Relaxed structures: P63/mmc WS2(0001) on I4/mmm Sr3Ti2O7(001)

9 cells of WS2(0001) on 5 of Sr3Ti2O7(001), with [1-100] along [1-10]; the film is strained by +0.4% and −3.4% in the plane and +1.3% along its normal. The learned potential PET-MAD placed the film on the substrate, for up to three pairs of terminations. DFT then relaxed up to 6 Å on each side of the interface, with the rest of the substrate held and the rest of the film rigid, and the same atoms of each slab alone.

The interface (70 O, 72 S, 30 Sr, 20 Ti and 36 W atoms), relaxed in r2SCAN+rVV10:
228
Lattice="3.896 3.896 0 -11.6881 7.7921 0 0 0 56" pbc="T T F"
O -3.9 3.893 6.656
O -0.004 3.893 6.656
O 3.892 3.893 6.656
O -7.796 7.789 6.656
O -3.9 7.789 6.656
Sr -1.94 1.952 6.857
Sr -5.836 5.848 6.857
Sr -1.94 5.848 6.857
Sr -9.732 9.744 6.857
Sr -5.836 9.744 6.857
O -0.001 1.946 8.605
Ti -3.891 3.898 8.565
O -1.949 3.894 8.605
Ti 0.005 3.898 8.565
O 1.947 3.894 8.605
O -7.793 5.842 8.605
O -3.897 5.842 8.605
O -0.001 5.842 8.605
Ti -11.683 7.794 8.565
O -9.741 7.79 8.605
Ti -7.787 7.794 8.565
O -5.845 7.79 8.605
Ti -3.891 7.794 8.565
O -1.949 7.79 8.605
O -7.793 9.738 8.605
Sr -1.943 1.949 10.588
O -3.898 3.894 10.573
O -0.002 3.894 10.573
O 3.894 3.894 10.573
Sr -5.839 5.845 10.588
Sr -1.943 5.845 10.588
O -7.794 7.79 10.573
O -3.898 7.79 10.573
Sr -9.735 9.741 10.588
Sr -5.839 9.741 10.588
Ti 0 0 12.542
O 0 1.948 12.513
O -5.844 3.896 12.513
Ti -3.896 3.896 12.542
O -1.948 3.896 12.513
Ti 0 3.896 12.542
O 1.948 3.896 12.513
O -7.792 5.844 12.513
O -3.896 5.844 12.513
O 0 5.844 12.513
O -9.74 7.792 12.513
Ti -7.792 7.792 12.542
O -5.844 7.792 12.513
Ti -3.896 7.792 12.542
O -7.792 9.74 12.513
Sr -1.948 1.948 14.31
Sr 1.948 1.948 14.31
Sr -5.844 5.844 14.31
Sr -1.948 5.844 14.31
Sr -5.844 9.74 14.31
O 0 0 14.499
O -3.896 3.896 14.499
O 0 3.896 14.499
O -7.792 7.792 14.499
O -3.896 7.792 14.499
O -1.948 1.948 16.785
O 1.948 1.948 16.785
O -5.844 5.844 16.785
O -1.948 5.844 16.785
O -5.844 9.74 16.785
Sr 0 0 16.974
Sr -3.896 3.896 16.974
Sr 0 3.896 16.974
Sr -7.792 7.792 16.974
Sr -3.896 7.792 16.974
Ti -1.948 1.948 18.742
Ti 1.948 1.948 18.742
Ti -5.844 5.844 18.742
Ti -1.948 5.844 18.742
Ti -5.844 9.74 18.742
O 0 1.948 18.771
O -5.844 3.896 18.771
O -1.948 3.896 18.771
O 1.948 3.896 18.771
O -7.792 5.844 18.771
O -3.896 5.844 18.771
O 0 5.844 18.771
O -9.74 7.792 18.771
O -5.844 7.792 18.771
O -7.792 9.74 18.771
Sr -0.002 0.001 20.706
O -1.941 1.953 20.717
Sr -3.898 3.898 20.706
Sr -0.001 3.898 20.706
O -5.841 5.841 20.718
O -1.951 5.843 20.718
Sr -7.794 7.795 20.706
Sr -3.897 7.793 20.706
O -9.744 9.733 20.718
O -5.84 9.746 20.717
Ti -1.952 1.952 22.713
O 0.002 1.95 22.692
Ti 1.944 1.951 22.717
O -5.844 3.897 22.681
O -1.945 3.896 22.685
O 1.952 3.897 22.664
O -7.791 5.848 22.68
Ti -5.848 5.848 22.715
O -3.894 5.842 22.685
Ti -1.952 5.847 22.716
O 0.003 5.846 22.665
O -9.741 7.792 22.693
O -5.838 7.793 22.667
O -7.789 9.738 22.668
Ti -5.848 9.744 22.714
Sr -3.902 3.89 24.438
Sr 0.006 3.912 24.44
Sr 3.88 3.888 24.437
Sr -7.784 7.801 24.44
Sr -3.906 7.797 24.438
O -1.968 1.931 24.631
O 1.972 1.972 24.628
O -1.928 5.847 24.63
O -5.845 5.856 24.629
O -5.852 9.717 24.631
S 0.993 0.991 27.48
S -1.173 3.155 27.482
S 1.863 4.016 27.476
S -6.362 4.45 27.479
S -3.341 5.325 27.479
S -0.309 6.188 27.479
S -8.533 6.619 27.482
S -5.499 7.481 27.479
S -7.671 9.653 27.476
W -0.749 1.415 29.06
W 2.281 2.28 29.061
W -2.912 3.582 29.061
W 0.121 4.448 29.059
W -5.079 5.744 29.061
W -2.047 6.608 29.061
W -10.272 7.042 29.06
W -7.239 7.912 29.059
W -4.209 8.775 29.06
S 0.99 0.989 30.641
S -1.17 3.158 30.639
S 1.857 4.022 30.64
S -6.369 4.453 30.642
S -3.338 5.319 30.642
S -0.305 6.185 30.64
S -8.529 6.62 30.639
S -5.502 7.487 30.64
S -7.665 9.648 30.64
S -0.758 1.406 33.776
S 2.273 2.272 33.776
S -2.922 3.571 33.776
S 0.108 4.437 33.776
S -5.087 5.735 33.776
S -2.056 6.601 33.776
S -10.281 7.034 33.776
S -7.251 7.9 33.776
S -4.221 8.766 33.776
W 0.981 0.98 35.353
W -1.183 3.145 35.353
W 1.847 4.011 35.353
W -6.378 4.443 35.353
W -3.348 5.309 35.353
W -0.317 6.175 35.353
W -8.542 6.608 35.353
W -5.512 7.474 35.353
W -7.677 9.638 35.353
S -0.757 1.407 36.931
S 2.273 2.273 36.931
S -2.922 3.571 36.931
S 0.109 4.437 36.931
S -5.086 5.736 36.931
S -2.056 6.602 36.931
S -10.281 7.034 36.931
S -7.25 7.9 36.931
S -4.22 8.766 36.931
S -1.186 3.141 40.081
S 1.844 4.006 40.081
S -6.381 4.439 40.081
S -3.35 5.305 40.081
S -0.32 6.171 40.081
S -8.545 6.604 40.081
S -5.515 7.47 40.081
S -10.71 8.768 40.081
S -7.679 9.634 40.081
W -0.761 1.403 41.657
W 2.27 2.268 41.657
W -2.925 3.567 41.657
W 0.105 4.433 41.657
W -5.09 5.732 41.657
W -2.059 6.597 41.657
W -10.284 7.03 41.657
W -7.254 7.896 41.657
W -4.224 8.762 41.657
S -1.186 3.14 43.233
S 1.845 4.006 43.233
S -6.38 4.439 43.233
S -3.35 5.305 43.233
S -0.32 6.17 43.233
S -8.545 6.603 43.233
S -5.515 7.469 43.233
S -10.709 8.768 43.233
S -7.679 9.634 43.233
S -0.753 1.41 46.291
S 2.277 2.276 46.291
S -2.918 3.575 46.291
S 0.112 4.44 46.291
S -5.082 5.739 46.291
S -2.052 6.605 46.291
S -10.277 7.038 46.291
S -7.247 7.903 46.291
S -4.217 8.769 46.291
W -1.178 3.148 47.868
W 1.852 4.014 47.868
W -6.373 4.447 47.868
W -3.343 5.313 47.868
W -0.313 6.179 47.868
W -8.538 6.612 47.868
W -5.507 7.477 47.868
W -10.702 8.776 47.868
W -7.672 9.642 47.868
S -0.75 1.411 49.446
S -2.915 3.576 49.446
S 0.116 4.442 49.446
S -5.079 5.74 49.446
S -2.049 6.606 49.446
S -10.274 7.039 49.446
S -7.243 7.905 49.446
S -4.213 8.771 49.446
S -9.408 10.069 49.446

The strained slab of P63/mmc WS2(0001) alone (72 S and 36 W atoms), relaxed in r2SCAN+rVV10:
108
Lattice="3.896 3.896 0 -11.6881 7.7921 0 0 0 35.84" pbc="T T F"
S 0.993 1.004 6.981
S -1.172 3.168 6.981
S 1.859 4.033 6.981
S -6.366 4.466 6.981
S -3.336 5.332 6.981
S -0.306 6.199 6.981
S -8.531 6.631 6.981
S -5.5 7.497 6.981
S -7.665 9.662 6.981
W -0.747 1.43 8.557
W 2.284 2.296 8.557
W -2.911 3.595 8.557
W 0.119 4.461 8.557
W -5.076 5.759 8.557
W -2.046 6.625 8.557
W -10.27 7.058 8.557
W -7.24 7.924 8.557
W -4.21 8.79 8.557
S 0.994 1.006 10.134
S -1.171 3.17 10.133
S 1.859 4.036 10.133
S -6.366 4.469 10.134
S -3.335 5.334 10.133
S -0.305 6.201 10.133
S -8.53 6.633 10.134
S -5.5 7.499 10.134
S -7.664 9.664 10.134
S -0.74 1.437 13.19
S 2.29 2.303 13.19
S -2.904 3.601 13.19
S 0.126 4.467 13.19
S -5.069 5.766 13.19
S -2.039 6.632 13.19
S -10.264 7.065 13.19
S -7.233 7.93 13.19
S -4.203 8.796 13.19
W 0.999 1.011 14.767
W -1.166 3.175 14.767
W 1.865 4.041 14.767
W -6.36 4.474 14.767
W -3.33 5.34 14.767
W -0.3 6.206 14.767
W -8.525 6.638 14.767
W -5.494 7.504 14.767
W -7.659 9.669 14.767
S -0.739 1.437 16.345
S 2.291 2.303 16.345
S -2.904 3.602 16.345
S 0.127 4.468 16.345
S -5.068 5.766 16.345
S -2.038 6.632 16.345
S -10.263 7.065 16.345
S -7.233 7.931 16.345
S -4.202 8.797 16.345
S 0.996 1.007 19.494
S -1.168 3.171 19.494
S 1.862 4.037 19.494
S -6.363 4.47 19.494
S -3.333 5.336 19.494
S -0.302 6.202 19.494
S -8.527 6.635 19.494
S -5.497 7.5 19.494
S -7.662 9.665 19.494
W -0.743 1.433 21.071
W 2.287 2.299 21.071
W -2.907 3.598 21.071
W 0.123 4.464 21.071
W -5.072 5.762 21.071
W -2.042 6.628 21.071
W -10.267 7.061 21.071
W -7.236 7.927 21.071
W -4.206 8.793 21.071
S 0.997 1.006 22.647
S -1.168 3.171 22.647
S 1.862 4.037 22.647
S -6.363 4.47 22.647
S -3.333 5.335 22.647
S -0.302 6.201 22.647
S -8.527 6.634 22.647
S -5.497 7.5 22.647
S -7.661 9.664 22.647
S -0.736 1.441 25.704
S 2.294 2.306 25.704
S -2.9 3.605 25.704
S 0.13 4.471 25.704
S -5.065 5.769 25.704
S -2.035 6.635 25.704
S -10.259 7.068 25.704
S -7.229 7.934 25.704
S -4.199 8.8 25.704
W 1.004 1.015 27.282
W -1.161 3.179 27.282
W 1.869 4.045 27.282
W -6.355 4.478 27.282
W -3.325 5.343 27.282
W -0.295 6.209 27.282
W -8.52 6.642 27.282
W -5.49 7.508 27.282
W -7.654 9.672 27.282
S -0.732 1.442 28.859
S 2.298 2.308 28.859
S -2.897 3.606 28.859
S 0.133 4.472 28.859
S -5.061 5.771 28.859
S -2.031 6.637 28.859
S -10.256 7.07 28.859
S -7.226 7.935 28.859
S -4.196 8.801 28.859
